Relaxed crystal structures

UPTe (I4/mmm), relaxed in PBE:
{"group": "I4/mmm", "cell": {"a": 4.11, "c": 16.77}, "sites": [["U", "4e", 0, 0, 0.1086], ["P", "4c", 0, 0.5, 0], ["Te", "4e", 0, 0, 0.317]]}

ThUP2 (R-3m), relaxed in PBE:
{"group": "R-3m", "cell": {"a": 4.026, "c": 20.023}, "sites": [["U", "3a", 0, 0, 0], ["Th", "3b", 0, 0, 0.5], ["P", "6c", 0, 0, 0.2549]]}

U3Cu3P4 (I-43d), relaxed in PBE:
{"group": "I-43d", "cell": {"a": 8.876}, "sites": [["U", "12a", 0.375, 0, 0.25], ["Cu", "12b", 0.875, 0, 0.25], ["P", "16c", 0.079, 0.079, 0.079]]}

Li3U3P4 (I-43d), relaxed in PBE:
{"group": "I-43d", "cell": {"a": 8.818}, "sites": [["U", "12a", 0.375, 0, 0.25], ["Li", "12b", 0.875, 0, 0.25], ["P", "16c", 0.0734, 0.0734, 0.0734]]}

U3P2Te2 (I213), relaxed in PBE:
{"group": "I2_13", "cell": {"a": 8.762}, "sites": [["U", "12b", 0.3416, 0, 0.25], ["P", "8a", 0.073, 0.073, 0.073], ["Te", "8a", 0.3376, 0.3376, 0.3376]]}

UAgP (P63/mmc), relaxed in PBE:
{"group": "P6_3/mmc", "cell": {"a": 4.347, "c": 7.359}, "sites": [["U", "2a", 0, 0, 0], ["Ag", "2d", "1/3", "2/3", 0.75], ["P", "2c", "1/3", "2/3", 0.25]]}

UHgP (P63/mmc), relaxed in PBE:
{"group": "P6_3/mmc", "cell": {"a": 4.876, "c": 6.095}, "sites": [["U", "2a", 0, 0, 0], ["Hg", "2d", "1/3", "2/3", 0.75], ["P", "2c", "1/3", "2/3", 0.25]]}
